Relaxed structures from a DFT study of C at the (21-31) twin boundary in hcp Ru

They can include metastable forms and reference structures, such as a clean host or a free molecule. Learned potentials proposed many of the starting structures, and made any amorphous part.

A slab (CRu168, net moment 7 μB), relaxed in r2SCAN with the first 24 atoms held:
169
Lattice="8.6692 6.1701 0 -6.474 6.1701 0 0 0 36.56" pbc="T T F"
Ru -3.426 5.297 16.71
Ru 1.621 5.297 16.71
Ru 6.669 5.297 16.71
Ru -2.357 2.965 16.772
Ru 2.691 2.965 16.772
Ru 1.265 9.135 16.772
Ru 0.242 3.263 17.549
Ru -1.184 9.433 17.549
Ru 3.864 9.433 17.549
Ru -5.107 6.9 17.895
Ru -0.059 6.9 17.895
Ru 4.989 6.9 17.895
Ru -2.416 6.271 18.692
Ru 2.632 6.271 18.692
Ru 7.679 6.271 18.692
Ru -1.924 2.556 19.03
Ru 3.123 2.556 19.03
Ru 1.697 8.726 19.03
Ru -0.541 4.71 19.712
Ru 4.506 4.71 19.712
Ru 3.08 10.88 19.712
Ru 0.541 2.297 19.809
Ru -0.885 8.467 19.809
Ru 4.162 8.467 19.809
Ru -5.607 5.982 6.497
Ru -0.56 5.982 6.497
Ru 4.488 5.982 6.497
Ru 0.575 3.576 6.624
Ru -0.851 9.746 6.624
Ru 4.197 9.746 6.624
Ru -1.929 3.941 7.256
Ru 3.119 3.941 7.256
Ru 1.692 10.111 7.256
Ru -0.891 1.531 7.42
Ru -2.317 7.701 7.42
Ru 2.73 7.701 7.42
Ru 1.646 1.753 8.11
Ru 0.22 7.923 8.11
Ru 5.267 7.923 8.11
Ru -3.785 5.565 8.199
Ru 1.263 5.565 8.198
Ru 6.31 5.565 8.198
Ru -1.262 5.819 8.944
Ru 3.785 5.819 8.944
Ru 2.359 11.989 8.944
Ru -0.165 3.411 9.081
Ru -1.591 9.581 9.081
Ru 3.457 9.581 9.081
Ru -2.7 3.725 9.815
Ru 2.347 3.725 9.815
Ru 0.921 9.895 9.815
Ru -3.04 7.487 9.978
Ru 2.008 7.487 9.979
Ru 7.055 7.486 9.979
Ru 0.909 1.616 10.702
Ru -0.517 7.786 10.702
Ru 4.53 7.786 10.702
Ru -4.491 5.386 10.828
Ru 0.556 5.386 10.828
Ru 5.604 5.386 10.828
Ru -1.967 5.671 11.559
Ru 3.081 5.671 11.559
Ru 1.655 11.841 11.559
Ru -0.89 3.261 11.707
Ru 4.158 3.261 11.707
Ru 2.732 9.431 11.707
Ru -3.419 3.569 12.402
Ru 1.629 3.568 12.402
Ru 0.202 9.738 12.402
Ru -3.765 7.316 12.572
Ru 1.283 7.316 12.572
Ru 6.331 7.316 12.572
Ru 0.184 1.429 13.315
Ru -1.242 7.599 13.315
Ru 3.806 7.599 13.315
Ru -5.232 5.205 13.444
Ru -0.184 5.205 13.444
Ru 4.863 5.206 13.444
Ru -2.7 5.505 14.168
Ru 2.348 5.505 14.168
Ru 7.395 5.505 14.168
Ru -1.617 3.084 14.281
Ru 3.431 3.084 14.281
Ru 2.004 9.254 14.281
Ru 0.882 3.382 14.972
Ru -0.545 9.553 14.972
Ru 4.503 9.552 14.972
Ru -4.456 7.173 15.223
Ru 0.592 7.173 15.223
Ru 5.639 7.173 15.223
Ru -0.496 1.285 15.956
Ru -0.884 5.07 16.049
Ru 4.163 5.07 16.049
Ru -1.922 7.455 15.956
Ru 3.125 7.455 15.956
Ru 2.737 11.24 16.049
Ru -3.024 4.407 20.518
Ru 2.024 4.406 20.519
Ru 0.596 10.577 20.517
Ru -4.124 6.786 20.627
Ru 0.922 6.785 20.628
Ru 5.971 6.786 20.628
Ru -0.169 0.355 21.378
Ru -1.595 6.525 21.377
Ru 3.452 6.526 21.375
Ru -1.253 2.748 21.596
Ru 3.794 2.749 21.594
Ru 2.366 8.919 21.592
Ru 1.266 2.453 22.281
Ru -0.161 8.624 22.278
Ru 4.886 8.622 22.278
Ru -4.869 4.862 22.369
Ru 0.179 4.861 22.368
Ru 5.225 4.863 22.37
Ru -2.345 4.565 23.11
Ru 2.7 4.566 23.114
Ru 1.275 10.736 23.11
Ru -3.411 6.97 23.259
Ru 1.636 6.967 23.258
Ru 6.685 6.967 23.26
Ru 0.541 0.503 23.982
Ru -0.889 6.673 23.979
Ru 4.16 6.672 23.983
Ru 3.082 9.096 24.149
Ru -0.536 2.926 24.154
Ru -1.964 9.097 24.157
Ru 1.993 2.626 24.864
Ru 0.564 8.791 24.861
Ru 5.614 8.794 24.854
Ru -4.14 5.029 24.988
Ru 0.916 5.028 25.002
Ru 5.956 5.027 24.992
Ru -1.613 4.742 25.727
Ru 3.428 4.74 25.745
Ru 2.004 10.914 25.726
Ru 2.367 7.137 25.864
Ru 7.415 7.147 25.867
Ru -2.684 7.15 25.86
Ru -5.204 6.847 26.585
Ru -0.165 6.849 26.575
Ru 4.893 6.843 26.57
Ru 0.191 3.089 26.739
Ru 3.799 9.264 26.732
Ru -1.26 9.26 26.756
Ru -2.329 2.77 27.477
Ru 2.71 2.766 27.504
Ru 1.284 8.944 27.47
Ru -3.424 5.164 27.609
Ru 1.612 5.193 27.635
Ru 6.658 5.18 27.612
Ru -0.895 4.91 28.336
Ru 2.711 11.096 28.345
Ru 4.131 4.934 28.366
Ru -1.962 7.256 28.422
Ru 3.126 7.306 28.416
Ru -0.515 1.118 28.461
Ru -4.484 7.004 29.137
Ru 0.552 7.074 29.122
Ru 5.616 7.053 29.139
Ru -0.449 9.487 29.321
Ru 4.566 9.47 29.29
Ru 0.842 3.26 29.415
Ru 2.038 9.079 29.933
Ru -1.643 2.925 29.956
Ru 3.593 2.901 29.952
Ru 7.397 5.348 30.068
Ru -2.711 5.352 30.057
Ru 2.295 5.54 30.153
C 2.113 3.764 30.782

A slab (CRu168, net moment 9.1 μB), relaxed in r2SCAN with the first 24 atoms held:
169
Lattice="8.6692 6.1701 0 -6.474 6.1701 0 0 0 36.56" pbc="T T F"
Ru -3.426 5.297 16.71
Ru 1.621 5.297 16.71
Ru 6.669 5.297 16.71
Ru -2.357 2.965 16.772
Ru 2.691 2.965 16.772
Ru 1.265 9.135 16.772
Ru 0.242 3.263 17.549
Ru -1.184 9.433 17.549
Ru 3.864 9.433 17.549
Ru -5.107 6.9 17.895
Ru -0.059 6.9 17.895
Ru 4.989 6.9 17.895
Ru -2.416 6.271 18.692
Ru 2.632 6.271 18.692
Ru 7.679 6.271 18.692
Ru -1.924 2.556 19.03
Ru 3.123 2.556 19.03
Ru 1.697 8.726 19.03
Ru -0.541 4.71 19.712
Ru 4.506 4.71 19.712
Ru 3.08 10.88 19.712
Ru 0.541 2.297 19.809
Ru -0.885 8.467 19.809
Ru 4.162 8.467 19.809
Ru -5.659 6.074 6.438
Ru -0.504 5.961 6.484
Ru 4.49 5.989 6.491
Ru 0.547 3.602 6.611
C -3.927 6.858 6.592
Ru -0.837 9.74 6.621
Ru 4.186 9.7 6.613
Ru -1.935 3.923 7.257
Ru 3.137 3.965 7.256
Ru -2.331 7.678 7.323
Ru 1.686 10.068 7.252
Ru -0.918 1.536 7.418
Ru 2.742 7.683 7.423
Ru 1.617 1.785 8.135
Ru 0.236 7.921 8.11
Ru 5.265 7.916 8.114
Ru -3.79 5.515 8.239
Ru 1.27 5.567 8.204
Ru 6.315 5.558 8.19
Ru -1.254 5.826 8.928
Ru 3.788 5.813 8.946
Ru 2.337 11.982 8.93
Ru -0.176 3.418 9.086
Ru -1.586 9.584 9.088
Ru 3.462 9.589 9.077
Ru -2.697 3.72 9.821
Ru 2.352 3.716 9.814
Ru 0.929 9.895 9.813
Ru -3.025 7.485 9.978
Ru 2.007 7.477 9.987
Ru 7.051 7.486 9.983
Ru 0.921 1.614 10.7
Ru -0.517 7.787 10.7
Ru 4.532 7.788 10.703
Ru -4.5 5.385 10.82
Ru 0.56 5.384 10.825
Ru 5.602 5.383 10.825
Ru -1.963 5.669 11.557
Ru 3.081 5.672 11.564
Ru 1.652 11.84 11.557
Ru -0.891 3.26 11.706
Ru 4.16 3.257 11.703
Ru 2.732 9.43 11.708
Ru -3.419 3.571 12.405
Ru 1.631 3.567 12.4
Ru 0.202 9.735 12.402
Ru -3.761 7.316 12.569
Ru 1.283 7.315 12.571
Ru 6.33 7.315 12.572
Ru 0.183 1.428 13.316
Ru -1.24 7.598 13.315
Ru 3.805 7.597 13.316
Ru -5.234 5.207 13.446
Ru -0.183 5.205 13.444
Ru 4.865 5.205 13.446
Ru -2.7 5.505 14.166
Ru 2.348 5.503 14.168
Ru 7.395 5.503 14.165
Ru -1.616 3.085 14.283
Ru 3.43 3.083 14.281
Ru 2.005 9.254 14.28
Ru 0.881 3.382 14.972
Ru -0.544 9.552 14.972
Ru 4.504 9.552 14.971
Ru -4.455 7.173 15.223
Ru 0.592 7.173 15.224
Ru 5.64 7.172 15.222
Ru -0.496 1.285 15.954
Ru -0.884 5.069 16.048
Ru 4.164 5.069 16.049
Ru -1.922 7.455 15.955
Ru 3.126 7.455 15.957
Ru 2.737 11.239 16.048
Ru -3.024 4.407 20.518
Ru 2.023 4.407 20.519
Ru 0.597 10.577 20.518
Ru -4.125 6.786 20.627
Ru 0.923 6.786 20.627
Ru 5.97 6.786 20.627
Ru -0.169 0.355 21.377
Ru -1.596 6.525 21.377
Ru 3.452 6.526 21.377
Ru -1.253 2.749 21.593
Ru 3.794 2.749 21.593
Ru 2.368 8.919 21.593
Ru 1.266 2.454 22.278
Ru -0.16 8.624 22.278
Ru 4.887 8.624 22.278
Ru -4.869 4.862 22.37
Ru 0.178 4.862 22.37
Ru 5.226 4.862 22.37
Ru -2.346 4.566 23.111
Ru 2.702 4.565 23.111
Ru 1.275 10.736 23.111
Ru -3.411 6.968 23.261
Ru 1.637 6.968 23.261
Ru 6.684 6.968 23.261
Ru 0.538 0.504 23.982
Ru -0.888 6.674 23.982
Ru 4.16 6.674 23.982
Ru -0.539 2.925 24.152
Ru -1.965 9.095 24.152
Ru 3.083 9.095 24.152
Ru 1.989 2.623 24.859
Ru 0.563 8.793 24.86
Ru 5.611 8.793 24.859
Ru -4.138 5.031 24.991
Ru 0.91 5.031 24.992
Ru 5.957 5.031 24.991
Ru -1.614 4.742 25.731
Ru 3.434 4.742 25.731
Ru 2.008 10.912 25.731
Ru -2.683 7.146 25.862
Ru 2.365 7.146 25.862
Ru 7.412 7.146 25.862
Ru -5.206 6.845 26.582
Ru -0.159 6.845 26.582
Ru 4.889 6.845 26.582
Ru 0.179 3.086 26.747
Ru -1.247 9.256 26.747
Ru 3.8 9.256 26.747
Ru -2.333 2.772 27.479
Ru 2.714 2.772 27.479
Ru 1.288 8.941 27.479
Ru -3.43 5.178 27.615
Ru 1.617 5.178 27.615
Ru 6.665 5.178 27.615
Ru -0.521 1.114 28.45
Ru -0.904 4.925 28.359
Ru 4.143 4.925 28.359
Ru -1.947 7.284 28.45
Ru 3.101 7.284 28.45
Ru 2.717 11.095 28.359
Ru -4.484 7.058 29.141
Ru 0.564 7.058 29.141
Ru 5.612 7.058 29.141
Ru 0.95 3.299 29.302
Ru -0.476 9.469 29.302
Ru 4.572 9.469 29.302
Ru -1.596 2.935 29.937
Ru 3.452 2.935 29.937
Ru 2.026 9.105 29.937
Ru -2.726 5.341 30.063
Ru 2.322 5.341 30.063
Ru 7.37 5.341 30.063

A slab (CRu168, net moment 8.5 μB), relaxed in r2SCAN with the first 24 atoms held:
169
Lattice="8.6692 6.1701 0 -6.474 6.1701 0 0 0 36.56" pbc="T T F"
Ru -3.426 5.297 16.71
Ru 1.621 5.297 16.71
Ru 6.669 5.297 16.71
Ru -2.357 2.965 16.772
Ru 2.691 2.965 16.772
Ru 1.265 9.135 16.772
Ru 0.242 3.263 17.549
Ru -1.184 9.433 17.549
Ru 3.864 9.433 17.549
Ru -5.107 6.9 17.895
Ru -0.059 6.9 17.895
Ru 4.989 6.9 17.895
Ru -2.416 6.271 18.692
Ru 2.632 6.271 18.692
Ru 7.679 6.271 18.692
Ru -1.924 2.556 19.03
Ru 3.123 2.556 19.03
Ru 1.697 8.726 19.03
Ru -0.541 4.71 19.712
Ru 4.506 4.71 19.712
Ru 3.08 10.88 19.712
Ru 0.541 2.297 19.809
Ru -0.885 8.467 19.809
Ru 4.162 8.467 19.809
C 2.365 2.369 6.431
Ru -5.564 5.975 6.496
Ru -0.572 5.953 6.492
Ru 4.51 6.03 6.497
Ru 0.647 3.524 6.6
Ru 4.178 9.732 6.617
Ru -0.744 9.772 6.609
Ru 3.18 4.034 7.173
Ru 1.698 10.12 7.241
Ru -1.903 3.917 7.258
Ru -2.404 7.722 7.318
Ru -0.932 1.507 7.429
Ru 2.731 7.699 7.424
Ru 0.194 7.903 8.106
Ru 5.265 7.931 8.12
Ru 1.59 1.691 8.175
Ru -3.779 5.518 8.213
Ru 1.27 5.555 8.183
Ru 6.314 5.576 8.213
Ru -1.279 5.827 8.915
Ru 2.355 11.984 8.941
Ru 3.789 5.85 8.972
Ru -0.166 3.403 9.081
Ru -1.597 9.583 9.055
Ru 3.451 9.583 9.079
Ru -2.699 3.722 9.817
Ru 2.349 3.727 9.824
Ru 0.91 9.884 9.813
Ru -3.035 7.482 9.972
Ru 1.996 7.485 9.983
Ru 7.055 7.484 9.987
Ru 0.906 1.616 10.731
Ru -0.517 7.782 10.694
Ru 4.529 7.781 10.707
Ru -4.488 5.38 10.832
Ru 0.553 5.383 10.816
Ru 5.602 5.38 10.832
Ru -1.966 5.671 11.554
Ru 3.076 5.669 11.555
Ru 1.652 11.831 11.562
Ru -0.894 3.265 11.712
Ru 4.16 3.257 11.695
Ru 2.727 9.427 11.706
Ru -3.421 3.567 12.406
Ru 1.632 3.568 12.395
Ru 0.198 9.733 12.401
Ru -3.762 7.316 12.571
Ru 1.281 7.313 12.569
Ru 6.329 7.314 12.575
Ru 0.181 1.427 13.319
Ru -1.243 7.598 13.313
Ru 3.804 7.599 13.318
Ru -5.234 5.204 13.446
Ru -0.185 5.204 13.441
Ru 4.862 5.204 13.444
Ru -2.701 5.504 14.167
Ru 2.347 5.504 14.171
Ru 7.394 5.502 14.168
Ru -1.617 3.084 14.282
Ru 3.429 3.083 14.279
Ru 2.002 9.252 14.28
Ru 0.881 3.381 14.973
Ru -0.546 9.551 14.972
Ru 4.501 9.551 14.973
Ru -4.457 7.173 15.224
Ru 0.59 7.174 15.224
Ru 5.638 7.171 15.224
Ru -0.498 1.284 15.959
Ru -0.885 5.069 16.048
Ru -1.923 7.454 15.955
Ru 3.125 7.454 15.957
Ru 2.737 11.239 16.05
Ru 4.163 5.069 16.05
Ru -3.024 4.407 20.518
Ru 2.023 4.407 20.518
Ru 0.597 10.577 20.519
Ru -4.125 6.786 20.627
Ru 0.923 6.786 20.627
Ru 5.971 6.786 20.627
Ru -0.169 0.355 21.377
Ru -1.596 6.525 21.377
Ru 3.452 6.525 21.377
Ru -1.253 2.749 21.593
Ru 3.794 2.749 21.593
Ru 2.368 8.919 21.593
Ru 1.266 2.454 22.278
Ru -0.16 8.624 22.278
Ru 4.887 8.624 22.278
Ru -4.869 4.862 22.37
Ru 0.178 4.862 22.37
Ru 5.226 4.862 22.37
Ru -2.346 4.566 23.111
Ru 2.702 4.565 23.112
Ru 1.276 10.736 23.112
Ru -3.411 6.968 23.261
Ru 1.637 6.968 23.261
Ru 6.685 6.968 23.261
Ru 0.538 0.504 23.982
Ru -0.888 6.674 23.982
Ru 4.16 6.674 23.982
Ru -0.539 2.925 24.153
Ru -1.965 9.095 24.153
Ru 3.083 9.095 24.153
Ru 1.989 2.623 24.86
Ru 0.563 8.793 24.86
Ru 5.611 8.793 24.86
Ru -4.138 5.031 24.992
Ru 0.91 5.03 24.992
Ru 5.958 5.031 24.992
Ru -1.613 4.742 25.731
Ru 3.434 4.742 25.731
Ru 2.008 10.912 25.731
Ru -2.683 7.146 25.862
Ru 2.365 7.146 25.862
Ru 7.412 7.146 25.862
Ru -5.206 6.845 26.582
Ru -0.158 6.845 26.582
Ru 4.889 6.845 26.582
Ru 0.179 3.086 26.747
Ru -1.247 9.256 26.747
Ru 3.801 9.256 26.747
Ru -2.333 2.772 27.479
Ru 2.714 2.771 27.479
Ru 1.288 8.942 27.479
Ru -3.43 5.178 27.616
Ru 1.618 5.178 27.616
Ru 6.665 5.178 27.616
Ru -0.521 1.114 28.45
Ru -0.904 4.925 28.359
Ru 4.144 4.925 28.359
Ru -1.947 7.284 28.45
Ru 3.101 7.284 28.45
Ru 2.717 11.095 28.359
Ru -4.483 7.058 29.142
Ru 0.564 7.058 29.142
Ru 5.612 7.058 29.142
Ru 0.95 3.299 29.303
Ru -0.476 9.469 29.303
Ru 4.572 9.469 29.303
Ru -1.595 2.935 29.938
Ru 3.452 2.935 29.938
Ru 2.026 9.105 29.938
Ru -2.726 5.341 30.063
Ru 2.322 5.341 30.063
Ru 7.37 5.341 30.063

A slab (CRu168, net moment 6.4 μB), relaxed in r2SCAN with the first 24 atoms held:
169
Lattice="8.6692 6.1701 0 -6.474 6.1701 0 0 0 36.56" pbc="T T F"
Ru -3.426 5.297 16.71
Ru 1.621 5.297 16.71
Ru 6.669 5.297 16.71
Ru -2.357 2.965 16.772
Ru 2.691 2.965 16.772
Ru 1.265 9.135 16.772
Ru 0.242 3.263 17.549
Ru -1.184 9.433 17.549
Ru 3.864 9.433 17.549
Ru -5.107 6.9 17.895
Ru -0.059 6.9 17.895
Ru 4.989 6.9 17.895
Ru -2.416 6.271 18.692
Ru 2.632 6.271 18.692
Ru 7.679 6.271 18.692
Ru -1.924 2.556 19.03
Ru 3.123 2.556 19.03
Ru 1.697 8.726 19.03
Ru -0.541 4.71 19.712
Ru 4.506 4.71 19.712
Ru 3.08 10.88 19.712
Ru 0.541 2.297 19.809
Ru -0.885 8.467 19.809
Ru 4.162 8.467 19.809
Ru -5.607 5.982 6.497
Ru -0.56 5.982 6.497
Ru 4.488 5.982 6.497
Ru 0.575 3.576 6.624
Ru -0.851 9.746 6.624
Ru 4.197 9.746 6.624
Ru -1.929 3.941 7.256
Ru 3.118 3.941 7.256
Ru 1.692 10.111 7.256
Ru -0.891 1.531 7.42
Ru -2.318 7.701 7.42
Ru 2.73 7.701 7.42
Ru 1.646 1.752 8.11
Ru 0.22 7.923 8.11
Ru 5.267 7.923 8.11
Ru -3.785 5.565 8.199
Ru 1.263 5.565 8.199
Ru 6.31 5.565 8.199
Ru -1.263 5.819 8.944
Ru 3.785 5.819 8.944
Ru 2.359 11.989 8.944
Ru -0.165 3.411 9.081
Ru -1.591 9.581 9.081
Ru 3.457 9.581 9.081
Ru -2.701 3.725 9.815
Ru 2.347 3.725 9.815
Ru 0.921 9.895 9.815
Ru -3.04 7.487 9.979
Ru 2.007 7.486 9.979
Ru 7.055 7.487 9.979
Ru 0.909 1.616 10.702
Ru -0.517 7.786 10.702
Ru 4.53 7.786 10.702
Ru -4.491 5.386 10.828
Ru 0.556 5.386 10.828
Ru 5.604 5.386 10.828
Ru -1.967 5.671 11.559
Ru 3.081 5.671 11.559
Ru 1.655 11.841 11.559
Ru -0.89 3.261 11.707
Ru 4.158 3.261 11.707
Ru 2.732 9.431 11.707
Ru -3.419 3.568 12.402
Ru 1.628 3.568 12.402
Ru 0.202 9.738 12.402
Ru -3.765 7.316 12.572
Ru 1.283 7.316 12.572
Ru 6.33 7.316 12.572
Ru 0.184 1.429 13.315
Ru -1.242 7.599 13.315
Ru 3.806 7.6 13.315
Ru -5.232 5.206 13.444
Ru -0.185 5.205 13.444
Ru 4.863 5.206 13.444
Ru -2.7 5.505 14.168
Ru 2.347 5.505 14.168
Ru 7.395 5.505 14.168
Ru -1.617 3.084 14.281
Ru 3.431 3.084 14.281
Ru 2.004 9.254 14.281
Ru 0.881 3.383 14.972
Ru -0.545 9.553 14.972
Ru 4.503 9.553 14.972
Ru -4.456 7.173 15.224
Ru 0.591 7.173 15.224
Ru 5.639 7.173 15.224
Ru -0.496 1.285 15.956
Ru -0.885 5.07 16.049
Ru 4.163 5.07 16.049
Ru -1.923 7.455 15.956
Ru 3.125 7.455 15.956
Ru 2.737 11.24 16.049
Ru -3.024 4.408 20.519
Ru 2.024 4.408 20.518
Ru 0.597 10.577 20.519
Ru -4.124 6.785 20.628
Ru 0.923 6.786 20.629
Ru 5.967 6.785 20.621
Ru -0.171 0.355 21.371
Ru -1.595 6.527 21.378
Ru 3.452 6.525 21.381
Ru -1.254 2.75 21.589
Ru 3.795 2.75 21.595
Ru 2.366 8.919 21.592
Ru 1.266 2.455 22.279
Ru -0.161 8.623 22.282
Ru 4.886 8.625 22.276
Ru -4.869 4.862 22.37
Ru 0.181 4.865 22.37
Ru 5.225 4.862 22.373
Ru -2.343 4.567 23.114
Ru 2.704 4.568 23.114
Ru 1.274 10.735 23.108
Ru -3.408 6.969 23.264
Ru 1.636 6.969 23.265
Ru 6.681 6.968 23.251
Ru 0.543 0.503 23.972
Ru -0.886 6.676 23.987
Ru 4.157 6.672 23.983
Ru -0.534 2.929 24.156
Ru -1.966 9.094 24.159
Ru 3.08 9.092 24.151
Ru 5.602 8.8 24.849
Ru 1.997 2.626 24.867
Ru 0.559 8.791 24.87
Ru -4.135 5.029 24.99
Ru 0.907 5.036 24.993
Ru 5.957 5.023 24.998
Ru -1.616 4.745 25.742
Ru 3.428 4.736 25.741
Ru 2.008 10.908 25.727
Ru 7.396 7.148 25.793
Ru -2.673 7.147 25.873
Ru 2.37 7.143 25.876
Ru -0.156 6.844 26.597
Ru 4.896 6.833 26.591
Ru -5.193 6.851 26.552
Ru 0.187 3.105 26.729
Ru 3.799 9.245 26.743
Ru -1.254 9.253 26.767
Ru -2.331 2.769 27.462
Ru 2.705 2.761 27.512
Ru 1.282 8.947 27.49
Ru -3.438 5.195 27.636
Ru 1.616 5.185 27.631
Ru 6.672 5.178 27.652
Ru -0.553 1.101 28.294
Ru 2.746 11.066 28.294
Ru -0.895 4.91 28.393
Ru 4.147 4.922 28.364
Ru -1.961 7.269 28.469
Ru 3.102 7.302 28.478
Ru 5.59 7.033 29.13
Ru 0.568 7.07 29.159
Ru -4.586 7.052 29.25
Ru 4.611 9.442 29.29
Ru -0.484 9.469 29.337
Ru 0.968 3.304 29.384
Ru -1.499 2.834 29.947
Ru 1.96 9.213 29.944
Ru 3.499 2.945 29.966
Ru -2.757 5.3 30.066
Ru 2.319 5.345 30.074
Ru 7.658 5.596 30.115
C 0.013 1.359 30.182

A slab (CRu168, net moment 6.9 μB), relaxed in r2SCAN with the first 24 atoms held:
169
Lattice="8.6692 6.1701 0 -6.474 6.1701 0 0 0 36.56" pbc="T T F"
Ru -3.426 5.297 16.71
Ru 1.621 5.297 16.71
Ru 6.669 5.297 16.71
Ru -2.357 2.965 16.772
Ru 2.691 2.965 16.772
Ru 1.265 9.135 16.772
Ru 0.242 3.263 17.549
Ru -1.184 9.433 17.549
Ru 3.864 9.433 17.549
Ru -5.107 6.9 17.895
Ru -0.059 6.9 17.895
Ru 4.989 6.9 17.895
Ru -2.416 6.271 18.692
Ru 2.632 6.271 18.692
Ru 7.679 6.271 18.692
Ru -1.924 2.556 19.03
Ru 3.123 2.556 19.03
Ru 1.697 8.726 19.03
Ru -0.541 4.71 19.712
Ru 4.506 4.71 19.712
Ru 3.08 10.88 19.712
Ru 0.541 2.297 19.809
Ru -0.885 8.467 19.809
Ru 4.162 8.467 19.809
Ru -5.607 5.982 6.497
Ru -0.56 5.982 6.497
Ru 4.488 5.982 6.497
Ru 0.575 3.576 6.624
Ru -0.851 9.746 6.624
Ru 4.197 9.746 6.624
Ru -1.929 3.941 7.256
Ru 3.118 3.941 7.256
Ru 1.692 10.111 7.256
Ru -0.891 1.531 7.42
Ru -2.318 7.701 7.42
Ru 2.73 7.701 7.42
Ru 1.646 1.753 8.11
Ru 0.219 7.923 8.11
Ru 5.267 7.923 8.11
Ru -3.785 5.565 8.198
Ru 1.262 5.565 8.198
Ru 6.31 5.565 8.198
Ru -1.263 5.819 8.944
Ru 3.785 5.819 8.944
Ru 2.359 11.989 8.944
Ru -0.165 3.411 9.081
Ru -1.591 9.581 9.081
Ru 3.456 9.581 9.081
Ru -2.701 3.725 9.815
Ru 2.347 3.725 9.815
Ru 0.921 9.895 9.815
Ru -3.04 7.487 9.979
Ru 2.008 7.487 9.979
Ru 7.055 7.486 9.979
Ru 0.909 1.616 10.702
Ru -0.517 7.786 10.702
Ru 4.53 7.786 10.702
Ru -4.491 5.386 10.828
Ru 0.556 5.386 10.828
Ru 5.604 5.386 10.828
Ru -1.967 5.671 11.559
Ru 3.081 5.671 11.559
Ru 1.655 11.841 11.559
Ru -0.89 3.261 11.707
Ru 4.158 3.261 11.707
Ru 2.732 9.431 11.707
Ru -3.419 3.568 12.402
Ru 1.628 3.568 12.402
Ru 0.202 9.738 12.402
Ru -3.765 7.316 12.572
Ru 1.283 7.316 12.572
Ru 6.331 7.316 12.571
Ru 0.184 1.429 13.315
Ru -1.242 7.599 13.315
Ru 3.806 7.599 13.315
Ru -5.232 5.206 13.444
Ru -0.184 5.206 13.444
Ru 4.863 5.205 13.444
Ru -2.7 5.505 14.168
Ru 2.348 5.505 14.168
Ru 7.395 5.505 14.168
Ru -1.617 3.084 14.281
Ru 3.431 3.084 14.281
Ru 2.004 9.254 14.281
Ru 0.881 3.382 14.972
Ru -0.545 9.553 14.972
Ru 4.503 9.552 14.972
Ru -4.456 7.173 15.223
Ru 0.591 7.173 15.223
Ru 5.639 7.173 15.223
Ru -0.496 1.285 15.956
Ru -0.884 5.07 16.049
Ru 4.163 5.07 16.049
Ru -1.922 7.455 15.956
Ru 3.125 7.455 15.956
Ru 2.737 11.24 16.049
Ru -3.024 4.407 20.518
Ru 2.023 4.407 20.518
Ru 0.598 10.578 20.517
Ru -4.124 6.786 20.628
Ru 0.923 6.785 20.628
Ru 5.971 6.786 20.627
Ru -0.169 0.355 21.379
Ru -1.596 6.525 21.377
Ru 3.452 6.525 21.377
Ru -1.253 2.747 21.595
Ru 3.794 2.748 21.593
Ru 2.368 8.919 21.593
Ru 1.265 2.453 22.28
Ru -0.161 8.623 22.278
Ru 4.888 8.623 22.278
Ru -4.868 4.862 22.375
Ru 0.179 4.861 22.371
Ru 5.225 4.86 22.367
Ru -2.345 4.565 23.111
Ru 2.7 4.565 23.111
Ru 1.275 10.736 23.111
Ru -3.412 6.97 23.264
Ru 1.635 6.968 23.258
Ru 6.684 6.968 23.261
Ru 0.54 0.504 23.986
Ru -0.885 6.675 23.981
Ru 4.158 6.672 23.978
Ru -0.537 2.92 24.155
Ru -1.962 9.094 24.151
Ru 3.085 9.098 24.15
Ru 1.991 2.622 24.866
Ru 0.567 8.798 24.856
Ru 5.609 8.794 24.861
Ru -4.14 5.031 24.995
Ru 0.911 5.027 24.992
Ru 5.959 5.033 24.988
Ru -1.624 4.733 25.715
Ru 3.435 4.739 25.726
Ru 2.011 10.915 25.729
Ru -2.681 7.143 25.867
Ru 2.361 7.144 25.86
Ru 7.417 7.149 25.869
Ru -5.197 6.842 26.604
Ru -0.153 6.84 26.587
Ru 4.891 6.845 26.572
Ru -1.249 9.251 26.744
Ru 0.179 3.083 26.756
Ru 3.802 9.265 26.75
Ru -2.347 2.76 27.472
Ru 2.71 2.768 27.487
Ru 1.287 8.94 27.484
Ru -3.428 5.177 27.644
Ru 1.645 5.185 27.612
Ru 6.672 5.175 27.607
Ru 4.153 4.922 28.335
Ru -0.885 4.958 28.288
Ru -1.959 7.307 28.443
Ru 3.095 7.292 28.435
Ru 2.718 11.106 28.363
Ru -0.54 1.114 28.46
Ru 5.563 6.992 29.133
Ru 0.568 7.072 29.143
Ru -4.486 7.072 29.152
Ru 4.571 9.444 29.305
Ru -0.473 9.478 29.302
Ru 0.918 3.373 29.414
Ru 3.428 2.94 29.944
Ru 2.033 9.125 29.947
Ru -1.646 2.846 29.989
Ru -2.576 5.333 30.103
Ru 2.39 5.402 30.07
Ru 7.369 5.353 30.068
C -0.635 4.467 30.275
